Relaxed structures from a DFT study of Hf(NEt2)4 adsorbed on 4H-SiC(0001), with one OH on each top Si atom

They can include metastable forms and reference structures, such as a clean host or a free molecule. Learned potentials proposed many of the starting structures, and made any amorphous part.

A slab (C104H84HfN4O22Si88), relaxed in r2SCAN+rVV10 with the first 66 atoms held:
303
Lattice="14.0911 0 0 -4.026 12.7843 0 0 0 35" pbc="T T F"
H 0 0 5
H 3.02 0.581 5
H 6.039 1.162 5
H 9.059 1.743 5
H 12.078 2.324 5
H 1.007 2.905 5
H 4.026 3.486 5
H 7.046 4.067 5
H 10.065 4.649 5
H -1.006 5.23 5
H 2.013 5.811 5
H 5.033 6.392 5
H 8.052 6.973 5
H 11.072 7.554 5
H 0 8.135 5
H 3.02 8.716 5
H 6.039 9.297 5
H 9.059 9.879 5
H -2.013 10.46 5
H 1.007 11.041 5
H 4.026 11.622 5
H 7.046 12.203 5
C 0 0 6.098
C 3.019 0.581 6.098
C 6.039 1.162 6.098
C 9.059 1.743 6.098
C 12.078 2.324 6.098
C 1.006 2.906 6.098
C 4.026 3.487 6.098
C 7.045 4.068 6.098
C 10.065 4.649 6.098
C -1.006 5.23 6.098
C 2.013 5.811 6.098
C 5.032 6.392 6.098
C 8.052 6.973 6.098
C 11.072 7.554 6.098
C 0 8.136 6.098
C 3.019 8.717 6.098
C 6.039 9.298 6.098
C 9.059 9.879 6.098
C -2.013 10.46 6.098
C 1.006 11.041 6.098
C 4.026 11.622 6.098
C 7.045 12.203 6.098
Si 9.394 0 6.729
Si 12.414 0.581 6.729
Si 1.342 1.162 6.729
Si 4.362 1.743 6.729
Si 7.381 2.324 6.729
Si 10.4 2.906 6.729
Si -0.671 3.487 6.729
Si 2.349 4.068 6.729
Si 5.368 4.649 6.729
Si 8.387 5.23 6.729
Si 11.407 5.811 6.729
Si 0.336 6.392 6.729
Si 3.355 6.973 6.729
Si 6.375 7.554 6.729
Si 9.394 8.136 6.729
Si -1.677 8.717 6.729
Si 1.342 9.298 6.729
Si 4.362 9.879 6.729
Si 7.381 10.46 6.729
Si 10.4 11.041 6.729
Si -0.671 11.622 6.729
Si 2.349 12.203 6.729
C 9.395 -0.001 8.617
C 12.413 0.582 8.617
C 1.343 1.161 8.617
C 4.361 1.744 8.617
C 7.382 2.323 8.617
C 10.4 2.906 8.617
C -0.67 3.486 8.617
C 2.348 4.069 8.617
C 5.369 4.648 8.617
C 8.387 5.231 8.617
C 11.408 5.81 8.617
C 0.335 6.393 8.617
C 3.356 6.972 8.617
C 6.374 7.555 8.617
C 9.395 8.135 8.617
C -1.678 8.717 8.617
C 1.343 9.297 8.617
C 4.361 9.88 8.617
C 7.382 10.459 8.617
C 10.4 11.042 8.617
C -0.67 11.621 8.617
C 2.348 12.204 8.617
Si -0.001 0.001 9.245
Si 3.021 0.58 9.245
Si 6.038 1.163 9.246
Si 9.059 1.742 9.245
Si 12.077 2.326 9.245
Si 1.007 2.904 9.245
Si 4.025 3.487 9.245
Si 7.046 4.066 9.245
Si 10.064 4.65 9.245
Si -1.006 5.229 9.246
Si 2.011 5.812 9.245
Si 5.033 6.391 9.245
Si 8.051 6.974 9.245
Si 11.072 7.553 9.246
Si -0.001 8.136 9.246
Si 3.02 8.715 9.246
Si 6.038 9.298 9.246
Si 9.059 9.877 9.245
Si -2.014 10.46 9.246
Si 1.007 11.04 9.246
Si 4.025 11.623 9.246
Si 7.046 12.202 9.245
C -0.002 0.003 11.128
C 3.023 0.577 11.129
C 6.037 1.165 11.129
C 9.061 1.74 11.128
C 12.075 2.328 11.128
C 1.01 2.902 11.128
C 4.024 3.489 11.128
C 7.049 4.063 11.128
C 10.062 4.651 11.128
C -1.004 5.227 11.129
C 2.01 5.814 11.128
C 5.035 6.388 11.128
C 8.05 6.976 11.128
C 11.075 7.551 11.129
C -0.002 8.138 11.13
C 3.023 8.713 11.129
C 6.037 9.3 11.129
C 9.062 9.875 11.128
C -2.015 10.462 11.129
C 1.01 11.037 11.13
C 4.024 11.624 11.13
C 7.048 12.2 11.128
Si 7.713 0.585 11.764
Si 10.74 1.157 11.763
Si -0.339 1.748 11.762
Si 2.688 2.319 11.764
Si 5.7 2.909 11.764
Si 8.727 3.481 11.764
Si 11.738 4.072 11.764
Si 0.675 4.644 11.764
Si 3.686 5.233 11.762
Si 6.714 5.805 11.763
Si 9.725 6.396 11.764
Si -1.338 6.968 11.765
Si 1.673 7.558 11.765
Si 4.701 8.13 11.764
Si 7.713 8.72 11.764
Si 10.74 9.293 11.765
Si -0.34 9.883 11.765
Si 2.688 10.454 11.765
Si 5.7 11.044 11.765
Si 8.727 11.617 11.762
Si -2.352 12.207 11.763
Si 0.675 12.779 11.765
C 7.703 0.589 13.656
C 10.742 1.147 13.654
C -0.35 1.752 13.653
C 2.69 2.307 13.656
C 5.689 2.913 13.656
C 8.73 3.47 13.656
C 11.727 4.076 13.656
C 0.677 4.632 13.656
C 3.674 5.236 13.651
C 6.717 5.794 13.653
C 9.714 6.399 13.655
C -1.336 6.957 13.657
C 1.663 7.562 13.657
C 4.704 8.118 13.656
C 7.703 8.724 13.655
C 10.742 9.282 13.657
C -0.35 9.886 13.658
C 2.691 10.442 13.657
C 5.69 11.048 13.657
C 8.73 11.607 13.653
C -2.362 12.21 13.654
C 0.678 12.767 13.657
Si 14.071 0.006 14.258
Si 3.023 0.558 14.265
Si 6.019 1.168 14.267
Si 9.063 1.72 14.265
Si 12.057 2.331 14.262
Si 1.01 2.882 14.265
Si 4.004 3.492 14.264
Si 7.049 4.045 14.264
Si 10.043 4.655 14.266
Si -1.004 5.207 14.266
Si 1.992 5.816 14.264
Si 5.035 6.366 14.259
Si 8.03 6.98 14.265
Si 11.073 7.531 14.264
Si -0.022 8.141 14.268
Si 3.025 8.692 14.268
Si 6.02 9.302 14.266
Si 9.061 9.857 14.265
Si -2.035 10.466 14.267
Si 1.011 11.018 14.267
Si 4.006 11.627 14.263
Si 7.05 12.182 14.262
O 2.994 0.433 15.914
O 5.892 1.156 15.916
O 9.032 1.595 15.914
O 11.93 2.325 15.912
O 0.981 2.756 15.914
O 3.878 3.484 15.913
O 7.027 3.922 15.913
O 9.915 4.646 15.915
O -1.033 5.081 15.915
O 1.867 5.806 15.914
O 5.004 6.228 15.905
O 7.897 6.959 15.912
O 11.034 7.404 15.912
O -0.148 8.133 15.917
O 2.998 8.565 15.917
O 5.895 9.272 15.913
O 9.02 9.742 15.913
O -2.164 10.454 15.916
O 0.983 10.893 15.916
O 3.878 11.614 15.911
O 7.029 12.07 15.912
O 9.922 12.779 15.906
H 3.837 0.681 16.325
H 0.234 0.786 16.322
H 9.874 1.839 16.331
H 6.261 1.952 16.328
H 1.824 3.006 16.325
H 12.291 3.128 16.32
H 7.879 4.155 16.315
H 4.239 4.288 16.32
H -0.191 5.33 16.327
H 10.275 5.449 16.326
H 5.86 6.429 16.317
H 2.234 6.605 16.323
H -2.231 7.681 16.336
H 8.223 7.762 16.348
H 3.844 8.805 16.331
H 0.217 8.934 16.326
H 9.855 10.005 16.333
H 1.828 11.138 16.326
H -1.794 11.249 16.33
H 7.882 12.307 16.311
H 4.26 12.402 16.331
H 6.272 10.047 16.358
H 12.552 0.951 18.009
H 4.328 10.157 18.04
H 5.984 6.816 18.242
H 5.747 12.526 18.233
H 9.131 6.726 18.304
H 8.065 11.34 18.27
H 7.199 5.54 18.373
H 10.154 9.012 18.399
H 9.8 11.594 18.353
H 4.992 8.622 18.559
H 4.016 12.329 18.557
H 11.321 7.733 18.764
C 6.442 6.099 18.925
C 4.585 9.567 18.931
C 8.857 11.776 18.897
C 12.662 0.502 18.998
C 4.981 12.562 19.012
C 10.417 8.233 19.118
H 2.593 8.743 19.101
H 5.674 5.395 19.255
C 9.289 7.23 19.27
H 8.948 0.798 19.397
H 13.506 0.989 19.491
H 11.761 0.722 19.575
C 3.31 9.286 19.722
N 5.63 10.227 19.694
N 8.061 7.832 19.75
H 9.602 6.436 19.972
C 7.049 6.845 20.108
H 10.644 8.72 20.068
H 2.827 10.207 20.052
C 5.306 11.581 20.138
N 8.864 11.063 20.164
Hf 7.43 9.645 20.462
H -3.306 11.836 20.48
H 6.23 7.353 20.649
H 3.529 8.683 20.607
H 6.172 11.967 20.701
H 7.465 6.118 20.826
H 4.474 11.577 20.859
C 9.945 11.433 21.066
H 10.336 10.532 21.557
H 13.217 0.579 21.741
C 9.548 12.423 22.159
H 9.138 8.675 22.443
N 7.213 9.448 22.476
H 5.254 10.09 22.627
H 8.745 11.996 22.764
H -3.695 12.637 22.816
C 8.354 8.882 23.185
H 7.611 6.85 23.273
C 6.051 9.751 23.295
H 5.666 8.841 23.78
C 8.061 7.588 23.94
H 8.795 9.614 23.879
H 6.626 11.75 23.903
H 8.983 7.17 24.349
C 6.293 10.816 24.361
H 7.377 7.753 24.774
H 5.374 11.015 24.917
H 7.052 10.504 25.08

The free adsorbate (C16H40HfN4), relaxed in r2SCAN+rVV10:
61
C16H40HfN4
Hf -0.21 -0.024 -0.202
C 1.175 3.879 -0.943
C 0.883 2.584 -1.697
N 1.082 1.383 -0.907
C 2.448 1.156 -0.446
C 3.483 1.032 -1.56
H 0.582 3.929 -0.027
H 2.228 3.959 -0.667
H 0.93 4.746 -1.56
H -0.158 2.593 -2.03
H 1.489 2.557 -2.615
H 2.768 1.941 0.256
H 2.453 0.224 0.143
H 3.178 0.28 -2.29
H 3.618 1.979 -2.085
H 4.453 0.742 -1.15
C 1.163 0.464 3.777
C 0.355 1.14 2.673
N -0.374 0.222 1.813
C -1.394 -0.584 2.47
C -2.472 0.215 3.197
H 1.707 1.21 4.361
H 1.887 -0.234 3.353
H 0.523 -0.09 4.466
H -0.327 1.874 3.128
H 1.033 1.719 2.038
H -0.943 -1.305 3.171
H -1.884 -1.196 1.699
H -2.928 0.943 2.523
H -2.065 0.754 4.054
H -3.254 -0.451 3.568
C -3.019 2.347 -1.889
C -2.559 1.522 -0.688
N -2.076 0.184 -1.011
C -3.102 -0.663 -1.58
C -2.636 -2.092 -1.78
H -2.257 2.353 -2.67
H -3.935 1.94 -2.319
H -3.222 3.377 -1.591
H -3.384 1.468 0.043
H -1.752 2.074 -0.176
H -3.44 -0.267 -2.549
H -3.993 -0.655 -0.926
H -2.341 -2.551 -0.835
H -3.435 -2.694 -2.217
H -1.775 -2.13 -2.449
C 2.614 -2.657 -1.678
C 1.161 -2.199 -1.785
N 0.505 -1.907 -0.521
C 0.368 -3.05 0.373
C 1.409 -3.106 1.488
H 3.051 -2.782 -2.672
H 2.688 -3.616 -1.162
H 3.212 -1.929 -1.126
H 1.122 -1.294 -2.408
H 0.592 -2.967 -2.336
H 0.396 -3.978 -0.216
H -0.625 -3.031 0.842
H 1.242 -3.972 2.134
H 1.337 -2.204 2.099
H 2.422 -3.162 1.089
